Relaxed structures: Cu6Sn5 with Au on 6 of 12 Cu sites and Al on 2 of 10 Sn sites

The cell and atoms relaxed within their starting symmetry. The learned potential PET-MAD chose the sites of any additives.

The crystal (Al2Au6Cu6Sn8), relaxed in r2SCAN:
22
Lattice="6.8098 0.0324 0.0985 2.7041 6.2552 0.0611 1.4464 0.8954 9.9208" pbc="T T T"
Al 5.24 5.014 0.552
Cu 2.07 1.326 1.085
Sn 8.389 4.024 1.601
Au 4.216 2.81 1.669
Sn 6.502 1.528 2.613
Cu 3.822 5.471 2.558
Cu 6.025 4.236 2.992
Sn 3.223 0.693 3.419
Au 8.217 5.377 4.082
Sn 3.889 4.021 4.755
Cu 7.517 0.489 5.047
Sn 7.036 3.158 5.312
Au 2.724 1.818 5.961
Sn 7.737 6.513 6.591
Cu 4.896 2.961 7.066
Sn 4.524 5.692 7.416
Cu 7.176 1.752 7.557
Au 6.728 4.256 8.417
Sn 2.629 3.087 8.549
Au 8.831 5.972 9.114
Al 5.535 2.202 9.509
Au 4.36 7.063 9.982
